Relaxed surfaces of Sr2Pt2Al (C2/c)

Miller indices refer to the conventional cell with roughly a = 10.2 Å, b = 6.0 Å, c = 7.8 Å, beta = 102.0°. A slab's termination, or an adsorbate's site, needn't be the most stable one. Unless it was free, the lattice is the bulk crystal's, which may come from another functional.

A (110) slab (6 Al, 12 Pt and 12 Sr atoms), relaxed in r2SCAN:
30
Lattice="5.8904 0 0 -1.3276 7.7988 0 0 0 30.6895" pbc="T T F"
Sr 1.504 1.162 7.782
Sr -0.127 4.884 8.801
Pt 2.871 3.579 9.047
Al 4.262 1.667 9.719
Pt 4.488 7.561 10.128
Pt 1.419 7.486 10.177
Al 2.98 5.56 10.531
Sr 1.36 2.372 11.333
Pt 4.366 3.557 11.563
Sr -0.079 6.13 12.595
Sr 4.253 0.598 12.876
Pt -0.144 3.199 14.017
Sr 2.806 4.372 14.197
Al 1.179 1.199 14.862
Pt 1.386 7.038 15.325
Pt 4.267 6.965 15.365
Al -0.088 5.005 15.827
Sr 4.174 1.833 16.493
Pt 1.235 3.006 16.672
Sr 2.727 5.607 17.814
Sr 1.169 0.075 18.094
Pt 2.614 2.648 19.126
Sr -0.269 3.833 19.356
Al 4 0.645 20.158
Pt 4.234 6.518 20.513
Pt 1.165 6.443 20.562
Al 2.719 4.538 20.971
Pt 4.11 2.626 21.643
Sr 1.218 1.321 21.889
Sr -0.414 5.043 22.907

A (11-1) slab (6 Al, 12 Pt and 12 Sr atoms), relaxed in r2SCAN:
30
Lattice="5.8904 0 0 1.4418 8.9197 0 0 0 27.8314" pbc="T T F"
Sr 2.808 5.5 7.646
Al 1.548 0.03 8.067
Sr 4.529 1.429 8.354
Pt 1.734 2.442 8.528
Pt 4.574 7.535 9.326
Pt 1.413 7.543 9.401
Sr 5.881 4.687 9.972
Pt 3.022 3.775 10.47
Al 3.025 6.268 10.908
Sr 1.485 0.974 11.123
Sr 5.825 7.922 12.198
Al 4.297 2.64 12.35
Pt 4.354 5.177 12.81
Sr 1.413 4.098 13.312
Pt 5.818 1.302 13.878
Pt 2.842 1.263 13.954
Sr 2.798 7.387 14.519
Pt 5.747 6.308 15.021
Al 5.805 8.846 15.482
Sr 4.277 3.563 15.633
Sr 1.284 1.592 16.708
Al 1.186 5.217 16.923
Pt 7.079 7.71 17.361
Sr 4.22 6.798 17.86
Pt 2.798 3.942 18.43
Pt 5.527 3.95 18.506
Pt 1.036 0.124 19.303
Sr 4.131 1.137 19.478
Al 1.222 2.535 19.764
Sr 1.404 5.985 20.186

A (100) slab (6 Al, 12 Pt and 12 Sr atoms), relaxed in r2SCAN:
30
Lattice="6.0636 0 0 0 7.911 0 0 0 28.2734" pbc="T T F"
Sr 1.049 1.304 7.353
Sr 5.015 5.26 7.353
Pt 3.962 2.19 8.088
Pt 2.102 6.145 8.088
Al 2.552 3.953 9.156
Al 3.512 7.909 9.156
Pt 2.179 1.783 10.489
Pt 3.884 5.739 10.489
Sr 5.365 2.909 10.568
Sr 0.699 6.865 10.568
Sr 3.797 0.15 12.64
Sr 2.267 4.105 12.64
Pt 0.796 1.211 12.878
Pt 5.267 5.167 12.878
Al 5.5 2.968 14.137
Al 0.564 6.923 14.137
Pt 5.267 0.769 15.396
Pt 0.796 4.724 15.396
Sr 2.267 1.83 15.633
Sr 3.797 5.786 15.633
Sr 5.365 3.026 17.706
Sr 0.699 6.982 17.706
Pt 3.884 0.197 17.785
Pt 2.179 4.152 17.785
Al 2.552 1.982 19.117
Al 3.512 5.938 19.117
Pt 3.962 3.745 20.185
Pt 2.102 7.701 20.185
Sr 5.015 0.676 20.92
Sr 1.049 4.631 20.92

A (11-3) slab (10 Al, 20 Pt and 20 Sr atoms), relaxed in r2SCAN:
50
Lattice="5.8904 0 0 1.0902 16.7093 0 0 0 26.2802" pbc="T T F"
Sr 5.911 3.111 7.806
Sr 5.722 7.257 7.919
Pt 1.633 0.426 8.041
Al 3.004 4.923 8.172
Sr 5.628 12.366 8.244
Pt 1.437 9.786 8.513
Sr 5.587 16.383 8.503
Pt 4.149 9.781 8.627
Al 2.62 14.772 8.74
Pt 3.02 2.59 8.946
Pt 4.498 5.014 10.12
Sr 2.786 7.716 10.351
Al 5.817 9.485 10.406
Sr 2.665 11.618 10.515
Pt 4.215 14.353 10.611
Pt 1.087 14.354 10.662
Sr 1.469 0.546 10.941
Al 4.327 2.615 11.066
Sr 1.442 4.326 11.14
Pt 5.765 7.13 11.379
Pt 1.219 9.56 12.577
Sr 5.579 12.352 12.726
Al 2.67 14.126 12.688
Sr 5.47 16.178 12.898
Pt 5.81 2.303 13.105
Pt 2.85 2.302 13.175
Sr 4.28 5.136 13.382
Al 1.19 7.188 13.593
Sr 4.171 8.962 13.554
Pt 2.641 11.754 13.704
Pt 3.985 14.184 14.901
Sr 1.327 0.278 15.14
Al 4.332 1.989 15.214
Sr 1.301 4.059 15.34
Pt 2.773 6.96 15.618
Pt 5.535 6.961 15.669
Sr 1.195 9.695 15.765
Al 3.933 11.829 15.874
Sr 1.074 13.598 15.93
Pt 5.252 16.3 16.16
Pt 5.64 2.014 17.334
Al 1.24 6.542 17.54
Pt 5.601 11.533 17.653
Sr 4.163 4.93 17.777
Pt 2.422 11.528 17.767
Sr 4.122 8.948 18.036
Al 6.746 16.391 18.108
Pt 1.136 4.179 18.24
Sr 4.028 14.057 18.361
Sr 2.749 1.494 18.474

A (111) slab (6 Al, 12 Pt and 12 Sr atoms), relaxed in r2SCAN:
30
Lattice="5.8904 0 0 1.7934 9.8048 0 0 0 27.1235" pbc="T T F"
Sr 1.16 0.798 7.709
Sr 6.03 7.492 8.064
Pt 4.166 0.994 8.759
Al 3.227 3.261 8.838
Pt 1.515 4.997 9.473
Pt 4.636 5.16 9.521
Al 2.965 6.963 10.052
Pt 1.677 9.117 10.328
Sr 5.847 2.6 10.835
Sr 2.787 0.185 11.213
Sr 5.992 6.675 11.837
Sr 2.959 4.37 12.204
Pt 3.043 7.554 12.592
Al 7.586 9.698 12.877
Pt 4.268 1.816 13.561
Pt 1.385 1.898 13.563
Al 5.751 3.821 14.247
Pt 4.404 5.965 14.532
Sr 4.488 9.149 14.92
Sr 1.455 6.844 15.286
Sr 2.866 3.529 15.91
Sr 5.696 1.114 16.288
Pt 5.769 4.402 16.795
Al 4.482 6.556 17.071
Pt 2.81 8.359 17.602
Pt 5.932 8.522 17.65
Al 2.426 0.453 18.285
Pt 1.487 2.72 18.365
Sr 1.416 6.027 19.059
Sr 4.493 2.916 19.415

A (31-2) slab (10 Al, 20 Pt and 20 Sr atoms), relaxed in r2SCAN:
50
Lattice="9.0354 0 0 1.0947 10.3457 0 0 0 27.0062" pbc="T T F"
Sr 6.134 5.113 7.414
Pt 3.277 6.273 8.14
Sr 1.656 1.491 8.182
Al 5.254 2.019 8.278
Sr 5.25 8.721 8.324
Pt 8.143 7.458 8.566
Pt 7.634 2.584 8.67
Al 1.598 7.998 8.676
Sr 0.637 4.95 8.948
Pt 3.672 3.761 9.055
Sr 8.317 10.21 9.946
Pt 4.137 0.961 10.231
Al 7.293 7.069 10.771
Pt 9.18 2.361 10.908
Sr 6.17 3.599 11.031
Sr 3.777 6.438 10.955
Al 2.622 2.843 11.129
Pt 0.836 7.596 11.102
Pt 5.734 8.902 11.59
Sr 2.709 10.035 11.636
Sr 9.291 5.042 12.729
Pt 6.287 6.213 12.891
Al 8.301 1.861 13.247
Sr 4.733 1.159 13.41
Pt 1.789 2.375 13.459
Pt 2.168 7.513 13.547
Sr 8.26 8.728 13.597
Al 4.692 8.026 13.759
Pt 6.706 3.674 14.115
Sr 3.702 4.846 14.277
Pt 7.259 0.986 15.416
Sr 2.344 10.199 15.37
Pt 3.121 2.291 15.904
Al 1.335 7.044 15.877
Sr 6.823 6.289 15.975
Sr 9.216 3.449 16.051
Pt 3.813 7.527 16.098
Al 5.699 2.819 16.236
Pt 8.856 8.926 16.775
Sr 5.77 10.023 17.06
Pt 9.321 6.127 17.951
Sr 3.321 4.937 18.058
Al 2.359 1.89 18.33
Pt 5.359 7.303 18.337
Pt 4.85 2.429 18.44
Sr 7.743 1.166 18.682
Al 7.739 7.869 18.728
Sr 2.301 8.397 18.824
Pt 0.681 3.615 18.866
Sr 6.859 4.774 19.592

A (101) slab (8 Al, 16 Pt and 16 Sr atoms), relaxed in r2SCAN:
40
Lattice="6.0636 0 0 0 13.9958 0 0 0 25.1223" pbc="T T F"
Sr 0.69 3.322 7.961
Sr 2.342 10.32 7.961
Pt 5.191 5.949 8.108
Pt 3.904 12.947 8.108
Al 3.634 1.368 8.472
Al 5.462 8.366 8.472
Sr 2.271 6.564 8.573
Sr 0.761 13.562 8.573
Pt 3.761 3.778 9.032
Pt 5.334 10.776 9.032
Pt 2.109 1.748 10.467
Pt 0.923 8.746 10.467
Sr 5.323 6.033 10.965
Sr 3.772 13.031 10.965
Al 2.437 4.191 11.132
Al 0.595 11.189 11.132
Sr 5.253 2.382 11.433
Sr 3.843 9.38 11.433
Pt 2.281 6.651 11.801
Pt 0.751 13.648 11.801
Pt 3.783 4.528 13.321
Pt 5.312 11.525 13.321
Sr 2.221 1.798 13.689
Sr 0.811 8.796 13.689
Al 3.626 6.987 13.99
Al 5.469 13.985 13.99
Sr 0.74 5.145 14.157
Sr 2.291 12.143 14.157
Pt 5.14 2.432 14.655
Pt 3.955 9.43 14.655
Pt 0.729 0.402 16.09
Pt 2.302 7.4 16.09
Sr 3.793 4.614 16.55
Sr 5.303 11.612 16.55
Al 0.602 2.812 16.651
Al 2.43 9.81 16.651
Pt 0.872 5.229 17.014
Pt 2.16 12.227 17.014
Sr 3.722 0.858 17.161
Sr 5.374 7.856 17.161

A (20-1) slab (6 Al, 12 Pt and 12 Sr atoms), relaxed in r2SCAN:
30
Lattice="6.0636 0 0 -3.0318 8.5116 0 0 0 27.8045" pbc="T T F"
Sr -0.816 4.615 7.543
Al 3.313 1.548 8.202
Sr 2.143 6.974 8.253
Pt -0.827 7.823 8.305
Pt 2.245 3.752 8.431
Sr 0.622 1.524 9.86
Pt 0.729 4.725 10.442
Pt 3.838 0.566 10.512
Al -0.597 6.849 10.472
Sr 3.781 3.731 10.922
Sr 2.256 6.851 12.255
Al 0.546 3.683 12.737
Pt 5.25 1.497 12.766
Pt -0.816 5.857 12.783
Sr 2.225 0.535 13.158
Sr 3.838 3.62 14.646
Pt 0.813 2.658 15.039
Pt -2.216 6.81 15.022
Al 5.518 0.473 15.067
Sr 0.776 5.816 15.55
Sr 2.283 0.424 16.882
Pt 2.226 3.59 17.292
Al 3.628 5.818 17.332
Pt 2.303 7.942 17.363
Sr -0.622 2.631 17.945
Pt 3.818 0.403 19.373
Pt 3.859 4.844 19.499
Al 2.751 2.608 19.602
Sr 0.889 5.692 19.551
Sr -2.216 8.052 20.262

A (311) slab (8 Al, 16 Pt and 16 Sr atoms), relaxed in r2SCAN:
40
Lattice="9.9675 0 0 -4.7485 9.2565 0 0 0 24.5423" pbc="T T F"
Sr 2.351 7.558 7.575
Pt 7.779 3.304 8.07
Al 6.291 1.416 8.22
Sr -3.378 8.828 8.191
Sr 5.138 4.917 8.339
Pt 1.925 4.475 8.501
Pt -0.196 9.043 8.763
Al 0.067 2.729 8.875
Sr -0.724 5.926 8.916
Pt 8.568 0.612 9.092
Sr 3.388 2.257 10.161
Pt 4.25 7.402 10.186
Al 2.579 5.536 10.568
Pt -1.742 8.379 10.921
Sr 7.44 3.271 10.966
Pt 0.635 3.848 11.09
Sr 1.512 8.991 11.133
Al 6.374 6.755 11.363
Pt 4.795 4.779 11.623
Sr 0.325 0.742 11.731
Sr -0.364 6.265 12.811
Pt 5.134 2.228 12.919
Al 3.554 0.252 13.179
Sr 3.668 7.273 13.409
Pt -0.674 3.158 13.453
Sr 2.489 3.735 13.576
Pt -3.045 7.885 13.621
Al 7.35 1.471 13.974
Sr 6.54 4.75 14.382
Pt 0.93 8.861 14.356
Pt 1.361 6.395 15.45
Sr 0.686 1.08 15.626
Al -0.106 4.277 15.667
Pt 5.376 7.22 15.78
Pt 8.003 2.532 16.042
Sr 4.79 2.089 16.203
Al 3.638 5.591 16.322
Sr -1.409 7.436 16.351
Pt 2.15 3.702 16.473
Sr 2.829 8.705 16.967

A (22-1) slab (10 Al, 20 Pt and 20 Sr atoms), relaxed in r2SCAN:
50
Lattice="5.8904 0 0 0.1142 15.9291 0 0 0 27.7866" pbc="T T F"
Al 1.525 0.995 7.988
Sr 4.46 12.605 8.188
Sr 5.922 8.811 8.471
Sr 4.521 2.311 8.709
Pt 1.557 11.348 8.967
Pt 3.236 15.345 8.955
Pt 5.95 15.314 8.987
Pt 1.701 3.203 9.076
Sr 2.86 6.196 9.068
Al 1.666 13.62 9.854
Al 2.91 9.724 10.225
Sr 5.87 5.066 11.091
Sr 1.467 1.089 11.163
Pt 1.415 7.931 11.244
Pt 4.472 7.996 11.178
Pt 2.995 3.974 11.324
Sr 5.91 10.888 11.545
Pt 3.019 12.026 11.454
Sr 4.492 14.793 11.665
Al 2.996 6.277 12.424
Al 4.302 2.341 12.77
Sr 2.936 9.65 13.648
Sr 1.489 13.622 13.694
Pt 2.84 0.561 13.916
Pt 5.819 0.616 13.87
Pt 4.345 4.648 13.881
Pt 4.429 12.457 13.905
Sr 1.394 3.484 14.093
Sr 5.838 7.456 14.139
Al 4.472 14.765 15.016
Al 5.778 10.829 15.362
Sr 4.282 2.312 16.121
Sr 2.864 6.217 16.242
Pt 5.755 5.08 16.333
Pt 1.469 9.174 16.543
Pt 5.779 13.132 16.462
Sr 1.302 0.088 16.624
Pt 4.302 9.11 16.609
Sr 2.904 12.039 16.696
Al 5.864 7.381 17.562
Al 1.218 3.486 17.933
Sr 5.914 10.91 18.719
Pt 1.183 13.902 18.71
Pt 2.824 1.792 18.799
Pt 5.538 1.76 18.831
Pt 1.326 5.758 18.819
Sr 4.253 14.795 19.078
Sr 2.852 8.295 19.316
Sr 4.313 4.501 19.598
Al 1.245 0.182 19.798

A (312) slab (10 Al, 20 Pt and 20 Sr atoms), relaxed in r2SCAN:
50
Lattice="10.4034 0 0 -0.5526 10.612 0 0 0 25.6615" pbc="T T F"
Sr 8.717 10.143 7.707
Sr 5.135 5.357 8.117
Pt 1.157 1.249 8.368
Al 1.725 9.686 8.519
Pt 2.551 7.333 8.617
Sr 5.059 8.958 8.846
Al 8.276 4.775 8.878
Pt 7.604 7.156 8.86
Sr 1.415 4.357 9.024
Pt 9.251 2.515 9.119
Sr 3.969 1.658 9.82
Pt 6.568 3.448 10.143
Sr -0.132 7.414 10.314
Al 7.623 1.155 10.427
Pt 7.69 9.33 10.603
Al 3.183 6.824 10.892
Pt 2.629 9.378 10.864
Sr 0.512 0.495 11.054
Pt 4.119 4.5 11.094
Sr 6.761 6.296 11.544
Sr 9.347 3.687 11.985
Pt 1.515 5.482 12.295
Al 2.541 3.206 12.622
Sr 5.213 9.512 12.606
Pt 3.19 0.755 12.794
Pt 8.363 0.683 12.867
Al 8.46 8.844 13.039
Sr 5.787 2.538 13.056
Pt 9.485 6.568 13.367
Sr 1.653 8.363 13.677
Sr 4.239 5.754 14.117
Sr 0.638 0.944 14.607
Pt 6.881 7.551 14.568
Pt 8.372 2.672 14.798
Al 7.818 5.226 14.77
Pt 3.31 2.721 15.059
Al 3.93 0.284 15.235
Sr 0.729 4.637 15.347
Pt 4.433 8.602 15.518
Sr 7.032 10.393 15.841
Pt 1.75 9.536 16.542
Sr 9.586 7.693 16.638
Sr 5.942 3.092 16.815
Pt 3.397 4.895 16.801
Al 2.725 7.275 16.784
Pt 8.45 4.717 17.045
Al 9.276 2.365 17.143
Pt -0.007 0.19 17.294
Sr 5.866 6.693 17.545
Sr 2.284 1.907 17.955

A (021) slab (8 Al, 16 Pt and 16 Sr atoms), relaxed in r2SCAN:
40
Lattice="9.0354 0 0 -3.9145 9.311 0 0 0 25.3328" pbc="T T F"
Sr 1.04 4.127 7.808
Pt -2.155 8.709 8.021
Sr 6.195 2.051 8.112
Pt 3.414 6.309 8.214
Al 4.452 8.558 8.281
Sr 6.321 5.761 8.596
Al 2.753 1.493 8.72
Sr 0.823 7.924 8.663
Pt 0.13 1.522 9.162
Pt 3.789 3.743 9.152
Pt -1.157 3.651 10.366
Pt 4.389 1.168 10.609
Sr -2.163 8.61 10.976
Al 5.416 3.487 11.065
Sr 3.304 6.283 11.073
Al -0.249 5.769 11.387
Sr 1.78 3 11.509
Sr 7.34 0.673 11.551
Pt 6.29 5.696 11.945
Pt 0.839 8.034 11.895
Pt 1.308 5.505 13.437
Pt 4.892 7.843 13.388
Sr 4.281 1.228 13.824
Sr -1.279 3.554 13.782
Al 2.396 7.77 13.946
Al 0.645 0.741 14.268
Sr -1.158 7.255 14.26
Sr 4.309 4.929 14.357
Pt 1.672 3.06 14.723
Pt 7.218 0.577 14.966
Pt 2.271 0.485 16.181
Pt 5.93 2.706 16.17
Al 3.308 2.735 16.612
Sr 1.323 5.615 16.67
Sr 4.861 7.778 16.737
Al 6.73 4.981 17.052
Pt -1.268 7.23 17.118
Sr -0.134 2.177 17.221
Pt 4.301 4.83 17.312
Sr 5.021 0.101 17.525
